Relaxed surfaces of Ti4CN2 (Cmmm)

Miller indices refer to the conventional cell with roughly a = 6.0 Å, b = 8.5 Å, c = 3.0 Å. A slab's termination, or an adsorbate's site, needn't be the most stable one. Unless it was free, the lattice is the bulk crystal's, which may come from another functional.

A (201) slab (5 C, 10 N and 20 Ti atoms), relaxed in r2SCAN:
35
Lattice="6.0011 0 0 0.0274 6.001 0 0 0 23.285" pbc="T T F"
N 3.769 0.736 7.32
C 3.765 3.748 7.299
N 0.753 3.766 7.32
Ti 2.313 2.303 7.446
Ti 5.213 5.189 7.426
Ti 5.209 2.297 7.509
Ti 2.321 5.198 7.509
Ti 0.775 0.771 9.545
Ti 3.71 0.78 9.539
C 2.254 2.244 9.514
N 5.254 2.244 9.521
Ti 0.797 3.706 9.539
Ti 3.745 3.728 9.478
N 2.268 5.244 9.521
C 0.736 0.733 11.642
N 3.737 0.733 11.642
Ti 2.216 2.205 11.593
Ti 5.281 2.196 11.642
N 0.75 3.733 11.642
Ti 2.22 5.271 11.642
Ti 5.285 5.261 11.692
Ti 0.698 0.695 13.74
Ti 3.764 0.686 13.746
Ti 0.703 3.761 13.746
N 5.233 2.223 13.764
Ti 3.756 3.739 13.807
N 2.247 5.223 13.764
C 5.247 5.223 13.771
Ti 5.18 2.269 15.776
Ti 2.292 5.169 15.776
Ti 5.188 5.164 15.838
Ti 2.288 2.278 15.859
N 3.704 0.73 15.965
N 0.747 3.701 15.965
C 3.736 3.719 15.986

A (010) slab (4 C, 8 N and 16 Ti atoms), relaxed in r2SCAN with the first 14 atoms held:
28
Lattice="3.0189 0 0 0 5.9917 0 0 0 29.5779" pbc="T T F"
N 0 1.498 11.644
Ti 1.509 2.996 11.584
N 0 4.494 11.644
Ti 1.509 0 11.703
C 1.509 0 13.76
Ti 0 1.442 13.76
Ti 0 4.549 13.76
Ti 1.509 0 15.817
N 0 1.498 15.877
Ti 1.509 2.996 15.937
N 0 4.494 15.877
Ti 0 1.554 17.994
C 1.509 2.996 17.994
Ti 0 4.438 17.994
N 0 1.486 7.371
N 0 4.506 7.371
Ti 1.509 0 7.542
Ti 1.509 2.996 7.507
Ti 0 1.557 9.542
C 1.509 2.996 9.523
Ti 0 4.434 9.542
Ti 1.509 2.996 20.044
Ti 1.509 0 20.125
N 0 1.498 20.115
N 0 4.494 20.115
Ti 0 1.419 22.127
Ti 0 4.572 22.127
C 1.509 0 22.301
